Relaxed structures: Fm-3m Ag(111) on Fm-3m Co2FeAl(111)

7 cells of Ag(111) on 4 of Co2FeAl(111), with [12-3] along [10-1]; the film is strained by +4.5% and +4.5% in the plane and −3.4% along its normal. The learned potential PET-MAD placed the film on the substrate, for up to three pairs of terminations. DFT then relaxed up to 6 Å on each side of the interface, with the rest of the substrate held and the rest of the film rigid, and the same atoms of each slab alone.

The interface (Ag35Al16Co32Fe16), relaxed in r2SCAN+rVV10:
99
Lattice="7.9814 0 0 -3.9907 6.9121 0 0 0 36" pbc="T T F"
Al 1.995 1.152 6.517
Al 5.986 1.152 6.517
Al 0 4.608 6.517
Al 3.991 4.608 6.517
Co 0 2.304 7.332
Co 3.991 2.304 7.332
Co -1.995 5.76 7.332
Co 1.995 5.76 7.332
Fe 0 0 8.146
Fe 3.991 0 8.146
Fe -1.995 3.456 8.146
Fe 1.995 3.456 8.146
Co 1.995 1.152 8.961
Co 5.986 1.152 8.961
Co 0 4.608 8.961
Co 3.991 4.608 8.961
Al 0 2.304 9.776
Al 3.991 2.304 9.776
Al -1.995 5.76 9.776
Al 1.995 5.76 9.776
Co 0 0 10.59
Co 3.991 0 10.59
Co -1.995 3.456 10.59
Co 1.995 3.456 10.59
Fe 1.995 1.152 11.405
Fe 5.986 1.152 11.405
Fe 0 4.608 11.405
Fe 3.991 4.608 11.405
Co 0 2.304 12.219
Co 3.991 2.304 12.219
Co -1.995 5.76 12.219
Co 1.995 5.76 12.219
Al 0 0 13.034
Al 3.991 0 13.034
Al -1.995 3.456 13.034
Al 1.995 3.456 13.034
Co 1.996 1.152 13.862
Co 5.984 1.151 13.862
Co 0 4.611 13.862
Co 3.99 4.608 13.862
Fe 0 2.305 14.672
Fe 3.991 2.304 14.677
Fe -1.994 5.76 14.676
Fe 1.996 5.761 14.677
Co 3.993 0.001 15.488
Co -1.995 3.457 15.478
Co 1.998 3.458 15.479
Co -3.989 6.91 15.478
Al 1.994 1.154 16.289
Al 5.987 1.155 16.29
Al 0 4.609 16.293
Al 3.991 4.609 16.289
Co 0.002 2.305 17.157
Co 3.987 2.308 17.212
Co -1.996 5.762 17.21
Co 1.999 5.763 17.212
Fe 0.009 0.003 17.854
Fe 3.994 0 17.866
Fe -1.986 3.447 17.856
Fe 1.989 3.461 17.859
Co 1.975 1.181 18.671
Co 6.045 1.156 18.67
Co -0.008 4.569 18.676
Co 4.013 4.597 18.668
Ag 0.018 2.305 19.959
Ag 4.039 1.605 20.201
Ag 1.364 6.104 20.221
Ag -1.37 6.156 20.228
Ag 2.341 3.621 20.515
Ag 5.705 3.682 20.514
Ag 3.966 6.543 20.505
Ag 6.615 1.303 22.371
Ag 1.573 1.624 22.375
Ag -0.169 4.026 22.371
Ag 4.007 0.019 22.611
Ag 4.236 2.959 22.659
Ag 2.452 5.252 22.665
Ag -2.659 5.653 22.664
Ag 0.582 0.671 24.86
Ag 3.432 1.658 24.86
Ag 6.283 2.646 24.86
Ag 1.152 3.633 24.86
Ag 4.002 4.621 24.86
Ag -1.129 5.608 24.86
Ag 1.722 6.596 24.86
Ag 2.293 0.339 27.128
Ag 5.143 1.326 27.128
Ag 0.013 2.314 27.128
Ag 2.863 3.301 27.128
Ag -2.268 4.288 27.128
Ag 0.583 5.276 27.128
Ag 3.433 6.263 27.128
Ag 4.003 0.011 29.392
Ag 6.853 0.999 29.392
Ag 1.722 1.986 29.392
Ag 4.573 2.974 29.392
Ag -0.558 3.961 29.392
Ag 2.292 4.949 29.392
Ag -2.838 5.936 29.392

The strained slab of Fm-3m Ag(111) alone (Ag35), relaxed in r2SCAN+rVV10:
35
Lattice="7.9814 0 0 -3.9907 6.9121 0 0 0 22.4" pbc="T T F"
Ag 2.28 0.357 6.671
Ag 5.129 1.349 6.671
Ag 0 2.335 6.671
Ag 2.855 3.32 6.673
Ag -2.28 4.309 6.672
Ag 0.572 5.295 6.672
Ag 3.418 6.284 6.673
Ag 3.995 0.027 8.93
Ag 6.844 1.016 8.932
Ag 1.714 2.002 8.932
Ag 4.565 2.991 8.933
Ag -0.566 3.977 8.932
Ag 2.285 4.963 8.935
Ag -2.844 5.951 8.931
Ag 0.576 0.687 11.198
Ag 3.426 1.674 11.198
Ag 6.277 2.662 11.198
Ag 1.146 3.649 11.198
Ag 3.997 4.636 11.198
Ag -1.134 5.624 11.198
Ag 1.716 6.611 11.198
Ag 2.287 0.355 13.465
Ag 5.138 1.342 13.465
Ag 0.007 2.329 13.465
Ag 2.857 3.317 13.465
Ag -2.273 4.304 13.465
Ag 0.577 5.292 13.465
Ag 3.427 6.279 13.465
Ag 3.997 0.027 15.729
Ag 6.848 1.015 15.729
Ag 1.717 2.002 15.729
Ag 4.567 2.99 15.729
Ag -0.564 3.977 15.729
Ag 2.287 4.965 15.729
Ag -2.844 5.952 15.729

The interface (Ag35Al16Co32Fe16), relaxed in r2SCAN+rVV10:
99
Lattice="7.9814 0 0 -3.9907 6.9121 0 0 0 38.4" pbc="T T F"
Co 0 0 7.59
Co 3.991 0 7.59
Co -1.995 3.456 7.59
Co 1.995 3.456 7.59
Al 1.995 1.152 8.405
Al 5.986 1.152 8.405
Al 0 4.608 8.405
Al 3.991 4.608 8.405
Co 0 2.304 9.22
Co 3.991 2.304 9.22
Co -1.995 5.76 9.22
Co 1.995 5.76 9.22
Fe 0 0 10.034
Fe 3.991 0 10.034
Fe -1.995 3.456 10.034
Fe 1.995 3.456 10.034
Co 1.995 1.152 10.849
Co 5.986 1.152 10.849
Co 0 4.608 10.849
Co 3.991 4.608 10.849
Al 0 2.304 11.664
Al 3.991 2.304 11.664
Al -1.995 5.76 11.664
Al 1.995 5.76 11.664
Co 0 0 12.478
Co 3.991 0 12.478
Co -1.995 3.456 12.478
Co 1.995 3.456 12.478
Fe 1.995 1.152 13.293
Fe 5.986 1.152 13.293
Fe 0 4.608 13.293
Fe 3.991 4.608 13.293
Co 0 2.304 14.107
Co 3.991 2.304 14.107
Co -1.995 5.76 14.107
Co 1.995 5.76 14.107
Al 3.992 0 14.914
Al -1.995 3.456 14.901
Al 1.996 3.456 14.912
Al -3.99 6.911 14.912
Co 5.987 1.148 15.756
Co 1.997 1.153 15.751
Co 0.005 4.609 15.756
Co 3.988 4.609 15.757
Fe 0 2.305 16.532
Fe 3.995 2.306 16.535
Fe -1.997 5.758 16.526
Fe 1.996 5.761 16.561
Co -1.992 3.456 17.342
Co 3.993 0 17.38
Co 7.98 0 17.377
Co 1.997 3.459 17.378
Al 5.99 1.134 18.225
Al 1.999 1.158 18.206
Al 0.019 4.619 18.225
Al 3.973 4.613 18.234
Co 0 2.31 19.004
Co 4.015 2.305 19.005
Co -2.004 5.75 18.965
Co 1.994 5.762 19.142
Fe -1.968 3.48 19.631
Fe 0.09 0.039 19.697
Fe 3.864 0.035 19.705
Fe 2.017 3.367 19.698
Ag 5.882 0.709 21.256
Ag 0.392 4.779 21.278
Ag 3.38 5.041 21.442
Ag 0.445 1.95 21.596
Ag 3.339 2.049 21.599
Ag -1.993 6.342 21.595
Ag 5.809 3.469 22.063
Ag 7.007 0.149 23.776
Ag 2.384 4.003 23.805
Ag 0.115 6.045 23.775
Ag 1.862 1.106 23.89
Ag 4.708 1.937 23.978
Ag -0.331 3.135 23.972
Ag -2.859 5.156 23.98
Ag 3.547 0.78 26.156
Ag 6.398 1.767 26.156
Ag 1.267 2.755 26.156
Ag 4.117 3.742 26.156
Ag -1.013 4.729 26.156
Ag 1.837 5.717 26.156
Ag -3.294 6.704 26.156
Ag 5.259 0.448 28.424
Ag 0.128 1.435 28.424
Ag 2.978 2.422 28.424
Ag 5.829 3.41 28.424
Ag 0.698 4.397 28.424
Ag 3.548 5.385 28.424
Ag -1.583 6.372 28.424
Ag 6.968 0.12 30.688
Ag 1.838 1.108 30.688
Ag 4.688 2.095 30.688
Ag -0.443 3.083 30.688
Ag 2.408 4.07 30.688
Ag -2.723 5.058 30.688
Ag 0.127 6.045 30.688

The interface (Ag35Al16Co32Fe16), relaxed in r2SCAN+rVV10:
99
Lattice="7.9814 0 0 -3.9907 6.9121 0 0 0 38.4" pbc="T T F"
Co 1.995 1.152 7.59
Co 5.986 1.152 7.59
Co 0 4.608 7.59
Co 3.991 4.608 7.59
Fe 0 2.304 8.405
Fe 3.991 2.304 8.405
Fe -1.995 5.76 8.405
Fe 1.995 5.76 8.405
Co 0 0 9.219
Co 3.991 0 9.219
Co -1.995 3.456 9.219
Co 1.995 3.456 9.219
Al 1.995 1.152 10.034
Al 5.986 1.152 10.034
Al 0 4.608 10.034
Al 3.991 4.608 10.034
Co 0 2.304 10.849
Co 3.991 2.304 10.849
Co -1.995 5.76 10.849
Co 1.995 5.76 10.849
Fe 0 0 11.663
Fe 3.991 0 11.663
Fe -1.995 3.456 11.663
Fe 1.995 3.456 11.663
Co 1.995 1.152 12.478
Co 5.986 1.152 12.478
Co 0 4.608 12.478
Co 3.991 4.608 12.478
Al 0 2.304 13.292
Al 3.991 2.304 13.292
Al -1.995 5.76 13.292
Al 1.995 5.76 13.292
Co 0 0 14.107
Co 3.991 0 14.107
Co -1.995 3.456 14.107
Co 1.995 3.456 14.107
Fe 1.996 1.152 14.927
Fe 5.987 1.153 14.926
Fe 0 4.609 14.918
Fe 3.991 4.609 14.927
Co 0.001 2.3 15.746
Co 3.989 2.306 15.741
Co -2.001 5.765 15.744
Co 2.001 5.764 15.746
Al 3.991 0.006 16.539
Al 1.999 3.456 16.547
Al 5.983 3.455 16.537
Al 0.001 0.002 16.578
Co -0.001 4.611 17.328
Co 1.995 1.156 17.373
Co 5.986 1.154 17.372
Co 3.99 4.611 17.373
Fe 0.005 2.292 18.217
Fe 3.987 2.308 18.228
Fe -2.008 5.766 18.22
Fe 2.007 5.771 18.215
Co -1.979 3.455 18.942
Co -0.01 6.903 18.95
Co 1.975 3.484 18.976
Co 0.001 0.001 19.066
Al 5.899 1.192 19.746
Al 4.016 4.52 19.749
Al -0.027 4.625 19.653
Al 2.059 1.208 19.75
Ag -0.069 1.757 21.31
Ag 2.47 5.95 21.268
Ag -2.418 6.087 21.311
Ag 4.064 0.583 21.593
Ag 2.5 3.083 21.593
Ag 5.44 3.217 21.589
Ag 0.011 4.572 22.062
Ag 6.229 0.296 23.782
Ag 1.175 1.291 23.793
Ag 4.544 5.201 23.788
Ag 3.99 2.271 23.896
Ag -1.148 3.092 23.981
Ag 1.836 4.296 23.989
Ag -0.695 6.287 23.982
Ag 2.845 0.942 26.161
Ag 5.696 1.929 26.161
Ag 0.565 2.917 26.161
Ag 3.415 3.904 26.161
Ag -1.716 4.892 26.161
Ag 1.135 5.879 26.161
Ag 3.985 6.867 26.161
Ag 4.556 0.61 28.428
Ag -0.575 1.597 28.428
Ag 2.276 2.585 28.428
Ag 5.126 3.572 28.428
Ag -0.004 4.559 28.428
Ag 2.846 5.547 28.428
Ag -2.285 6.534 28.428
Ag 6.266 0.282 30.693
Ag 1.135 1.27 30.693
Ag 3.986 2.257 30.693
Ag -1.145 3.245 30.693
Ag 1.705 4.232 30.693
Ag 4.556 5.22 30.693
Ag -0.575 6.207 30.693
